Relaxed structures: Im-3m Fe(110) on F-43m BP(110)

8 cells of Fe(110) on 3 of BP(110), with [001] along [1-1-2]; the film is strained by −2.9% and −2.9% in the plane and +3.2% along its normal. The learned potential PET-MAD placed the film on the substrate, for up to three pairs of terminations. DFT then relaxed up to 6 Å on each side of the interface, with the rest of the substrate held and the rest of the film rigid, and the same atoms of each slab alone.

The interface (B42Fe48P42), relaxed in r2SCAN+rVV10:
132
Lattice="3.201 4.527 0 -6.4021 4.527 0 0 0 48" pbc="T T F"
P 0 1.087 7.348
P -3.201 5.614 7.348
P 0 5.614 7.348
B -1.599 2.029 7.819
B -4.801 6.556 7.819
B -1.599 6.556 7.819
B 0 0.004 9.067
P -4.801 3.427 9.089
P -1.6 3.427 9.089
P 1.601 3.427 9.089
B -3.201 4.531 9.067
B 0 4.531 9.067
P 0.001 1.128 10.687
B -1.599 2.262 10.7
P -3.2 5.655 10.687
P 0.001 5.655 10.687
B -4.801 6.789 10.7
B -1.6 6.789 10.7
B 0 0 12.293
P -4.802 3.395 12.293
P -1.601 3.395 12.293
P 1.601 3.395 12.293
B -3.201 4.527 12.293
B 0 4.527 12.293
P 0 1.132 13.894
B -1.6 2.264 13.894
B 1.6 2.263 13.894
P -3.201 5.659 13.894
P 0 5.659 13.894
B -1.601 6.79 13.894
B 0 0 15.494
P -4.802 3.395 15.494
P -1.601 3.395 15.494
P 1.601 3.395 15.494
B -3.201 4.527 15.494
B 0 4.527 15.494
P 0 1.132 17.095
B -1.6 2.264 17.095
B 1.6 2.263 17.095
P -3.201 5.659 17.095
P 0 5.659 17.095
B -1.601 6.79 17.095
B 0 0 18.695
P -4.802 3.395 18.695
P -1.601 3.395 18.695
P 1.601 3.395 18.695
B -3.201 4.527 18.695
B 0 4.527 18.695
P 0 1.132 20.296
B -1.6 2.264 20.296
B 1.6 2.263 20.296
P -3.201 5.659 20.296
P 0 5.659 20.296
B -1.601 6.79 20.296
B 0 0 21.896
P -4.802 3.395 21.896
P -1.601 3.395 21.896
P 1.601 3.395 21.896
B -3.201 4.527 21.896
B 0 4.527 21.896
P 0 1.136 23.51
B -1.598 2.269 23.501
P -3.199 5.656 23.508
P 0.005 5.662 23.494
B -4.797 6.79 23.504
B -1.6 6.789 23.489
B 0.001 0.006 25.122
P -1.591 3.405 25.108
P 1.604 3.399 25.108
B -3.206 4.523 25.12
B 0.011 4.53 25.088
P -1.606 7.925 25.082
B -1.607 6.749 26.63
B -1.583 2.263 26.703
P -3.216 5.652 26.744
P 0.014 5.688 26.669
B -4.801 6.784 26.705
P 0.009 1.129 26.758
B -0.006 4.597 28.208
P -1.587 7.843 28.214
P -1.586 3.422 28.306
P 1.572 3.402 28.326
B -6.348 4.517 28.346
B -3.23 4.541 28.346
Fe -3.173 6.425 30.077
Fe -0.783 6.432 30.121
Fe -1.586 1.918 30.181
Fe 0.817 1.91 30.152
Fe 0.019 4.168 30.171
Fe -4.75 4.252 30.223
Fe -2.378 4.22 30.327
Fe 2.447 4.218 30.312
Fe 0.062 0.835 32.272
Fe -3.164 3.073 32.285
Fe -0.758 3.086 32.275
Fe 1.641 3.084 32.271
Fe -3.939 5.361 32.264
Fe -1.535 5.363 32.269
Fe 0.861 5.352 32.265
Fe -2.369 7.612 32.254
Fe -1.543 1.961 34.34
Fe 0.858 1.963 34.332
Fe -4.743 4.224 34.334
Fe -2.342 4.227 34.337
Fe 0.061 4.227 34.339
Fe 2.462 4.227 34.331
Fe -3.144 6.489 34.333
Fe -0.746 6.487 34.337
Fe 0.059 0.831 36.396
Fe -3.142 3.094 36.396
Fe -0.742 3.094 36.396
Fe 1.659 3.094 36.396
Fe -3.943 5.358 36.396
Fe -1.542 5.358 36.396
Fe 0.859 5.358 36.396
Fe -2.342 7.621 36.396
Fe -1.542 1.962 38.479
Fe 0.859 1.962 38.479
Fe -4.743 4.226 38.479
Fe -2.342 4.226 38.479
Fe 0.059 4.226 38.479
Fe 2.459 4.226 38.479
Fe -3.142 6.489 38.479
Fe -0.742 6.489 38.479
Fe 0.059 0.831 40.562
Fe -3.142 3.094 40.562
Fe -0.742 3.094 40.562
Fe 1.659 3.094 40.562
Fe -3.943 5.358 40.562
Fe -1.542 5.358 40.562
Fe 0.859 5.358 40.562
Fe -2.342 7.621 40.562

The strained slab of Im-3m Fe(110) alone (Fe48), relaxed in r2SCAN+rVV10:
48
Lattice="3.201 4.527 0 -6.4021 4.527 0 0 0 24" pbc="T T F"
Fe -1.546 1.963 6.854
Fe 0.855 1.963 6.854
Fe -4.747 4.226 6.854
Fe -2.346 4.226 6.854
Fe 0.055 4.226 6.854
Fe 2.455 4.226 6.854
Fe -3.147 6.49 6.854
Fe -0.746 6.49 6.854
Fe 0.055 0.831 8.904
Fe -3.146 3.095 8.904
Fe -0.746 3.095 8.904
Fe 1.655 3.095 8.904
Fe -3.947 5.358 8.904
Fe -1.546 5.358 8.904
Fe 0.855 5.358 8.904
Fe -2.346 7.622 8.904
Fe -1.546 1.963 10.971
Fe 0.855 1.963 10.971
Fe -4.747 4.226 10.971
Fe -2.346 4.226 10.971
Fe 0.055 4.226 10.971
Fe 2.455 4.226 10.971
Fe -3.146 6.49 10.971
Fe -0.746 6.49 10.971
Fe 0.055 0.831 13.042
Fe -3.146 3.095 13.042
Fe -0.746 3.095 13.042
Fe 1.655 3.095 13.042
Fe -3.947 5.358 13.042
Fe -1.546 5.358 13.042
Fe 0.855 5.358 13.042
Fe -2.346 7.622 13.042
Fe -1.546 1.963 15.125
Fe 0.855 1.963 15.125
Fe -4.747 4.226 15.125
Fe -2.346 4.226 15.125
Fe 0.055 4.226 15.125
Fe 2.455 4.226 15.125
Fe -3.146 6.49 15.125
Fe -0.746 6.49 15.125
Fe 0.055 0.831 17.208
Fe -3.146 3.095 17.208
Fe -0.746 3.095 17.208
Fe 1.655 3.095 17.208
Fe -3.947 5.358 17.208
Fe -1.546 5.358 17.208
Fe 0.855 5.358 17.208
Fe -2.346 7.622 17.208
